Relaxed structures from a DFT study of an interstitial O2 molecule in amorphous In-Ga-Zn oxide (In:Ga:Zn = 3:1:2)

They can include metastable forms and reference structures, such as a clean host or a free molecule. Learned potentials proposed many of the starting structures, and made any amorphous part.

A periodic cell (Ga12In36O98Zn24, charge -2), relaxed in HSE06:
170
Lattice="12.9662 0 0 0 12.9662 0 0 0 12.9662" pbc="T T T"
Zn 4.495 6.963 0.043
Ga 0.738 0.474 0.116
O 6.859 8.722 0.145
Ga 8.946 11.797 0.121
In 10.585 2.016 0.386
O 8.838 3.031 0.594
In 12.116 5.428 0.651
Zn 7.338 1.842 0.771
O 0.99 4.499 0.876
O 5.911 5.83 0.919
Zn 4.058 0.213 0.968
O 4.945 11.225 1.031
Zn 8.753 4.869 1.104
O 2.193 0.588 1.239
O 12.712 12.28 1.157
O 7.605 12.872 1.193
In 10.913 9.398 1.266
In 0.773 10.533 1.513
Zn 4.9 4.26 1.584
O 11.76 7.352 1.749
In 3.555 9.727 1.657
O 4.513 7.973 1.792
O 1.547 8.481 1.782
O 9.723 11.388 1.834
O 6.141 2.804 1.922
O 10.597 4.822 1.943
In 6.819 7.696 1.899
O 9.158 8.55 2.023
O 10.412 1.304 2.42
O 8.151 6.067 2.517
Ga 1.675 4.269 2.595
O 3.353 5.062 2.588
In 6.01 11.881 2.685
Zn 8.819 0.182 2.842
O 4.494 0.585 2.899
In 10.066 6.859 2.925
Zn 0.429 7.35 2.896
O 12.062 10.227 2.898
O 2.346 10.904 2.904
In 11.484 12.355 2.91
O 6.879 9.861 2.952
Zn 10.127 3.237 3.054
In 2.212 0.679 3.297
O 0.459 5.441 3.377
O 1.446 2.667 3.475
In 3.994 6.756 3.607
In 8.904 10.069 3.627
In 5.966 2.044 3.837
O 6.079 7.108 3.826
O 7.157 0.215 3.874
O 8.452 3.514 3.998
In 7.082 5.169 4.076
O 0.022 0.161 4.176
O 9.806 11.935 4.331
Zn 2.006 9.559 4.359
O 5.425 3.961 4.483
Zn 12.813 2.074 4.636
O 11.341 3.344 4.62
O 10.786 5.978 4.606
O 10.038 8.541 4.585
O 3.786 8.675 4.616
Ga 12.281 4.939 4.743
O 0.548 8.23 4.692
In 5.945 9.174 4.74
Zn 11.835 9.364 4.72
O 5.207 11.238 4.658
O 2.529 0.446 5.303
O 7.693 10.351 5.531
O 3.572 6.133 5.577
O 1.698 10.783 5.843
In 6.763 12.328 5.801
In 9.275 3.74 5.909
O 7.973 5.597 5.885
In 3.575 11.703 5.858
O 6.625 1.653 6.038
O 8.019 1.957 6.226
O 0.225 5.565 6.2
In 10.15 7.002 6.249
O 11.746 10.627 6.154
In 0.244 12.255 6.237
In 4.251 4.319 6.275
Ga 0.497 7.355 6.387
In 10.011 11.825 6.434
O 0.23 2.489 6.49
O 6.099 8.024 6.513
O 4.183 2.302 6.752
In 3.995 7.858 6.774
In 2.15 1.889 6.868
O 11.48 0.16 7.029
O 11.848 7.959 7.046
O 5.047 12.512 7.128
O 10.248 5.085 7.166
Ga 7.023 6.499 7.202
Zn 7.955 9.431 7.221
O 3.826 10.048 7.348
O 8.2 12.576 7.281
O 1.92 7.932 7.405
O 5.614 5.175 7.542
O 8.72 7.709 7.476
O 9.949 2.568 7.699
O 2.333 3.929 7.658
Zn 1.908 9.915 7.696
Zn 11.86 1.883 7.824
O 1.39 0.228 7.894
Zn 0.493 4.612 7.867
Ga 8.607 1.322 8.012
O 9.588 10.467 8.098
In 5.399 1.369 8.161
In 11.563 9.705 8.208
O 0.403 10.662 8.493
O 6.684 10.04 8.634
O 7.163 2.25 8.781
Ga 10.365 4.242 8.77
In 4.873 11.116 8.833
O 4.339 7.54 8.856
O 12.126 3.695 9.008
O 7.125 6.605 9.088
O 0.549 6.21 9.203
Zn 2.747 3.469 9.449
Zn 9.051 7.332 9.402
In 8.086 11.407 9.437
In 2.403 7.054 9.522
O 6.126 12.655 9.537
O 9.1 0.289 9.598
In 5.271 5.622 9.554
In 0.461 12.409 9.617
O 4.042 1.954 9.799
O 10.473 6.001 9.82
O 11.986 1.164 9.884
O 3.075 11.529 9.911
In 6.219 8.411 10.017
O 11.5 8.572 9.981
O 9.249 3.666 10.194
O 3.322 5.203 10.179
Ga 12.117 6.852 10.185
O 11.566 11.539 10.312
Ga 7.605 2.978 10.391
O 8.268 8.749 10.425
Ga 10.625 0.111 10.581
O 1.947 8.742 10.636
Zn 3.195 0.33 10.792
In 12.568 2.904 10.943
O 6.272 4.214 10.858
O 1.58 3.26 10.97
O 4.948 9.919 10.954
Ga 3.08 10.115 11.121
O 5.516 6.915 11.306
Zn 11.443 9.947 11.347
O 1.376 0.043 11.404
Zn 6.393 0.016 11.421
Zn 9.819 5.047 11.459
In 4.954 2.63 11.624
O 6.964 1.859 11.737
O 7.588 11.474 11.728
O 12.693 6.657 11.963
Zn 6.828 5.761 12.146
O 4.606 0.569 12.152
O 11.286 4.03 12.201
In 2.312 4.732 12.217
O 9.992 0.237 12.328
Zn 8.566 8.553 12.288
O 8.687 6.162 12.504
O 2.674 6.719 12.504
O 9.839 10.052 12.526
In 1.17 8.131 12.594
Zn 6.071 10.368 12.565
O 12.526 1.819 12.793
O 12.594 9.569 12.914
O 2.471 10.162 12.87
O 3.911 3.668 12.962
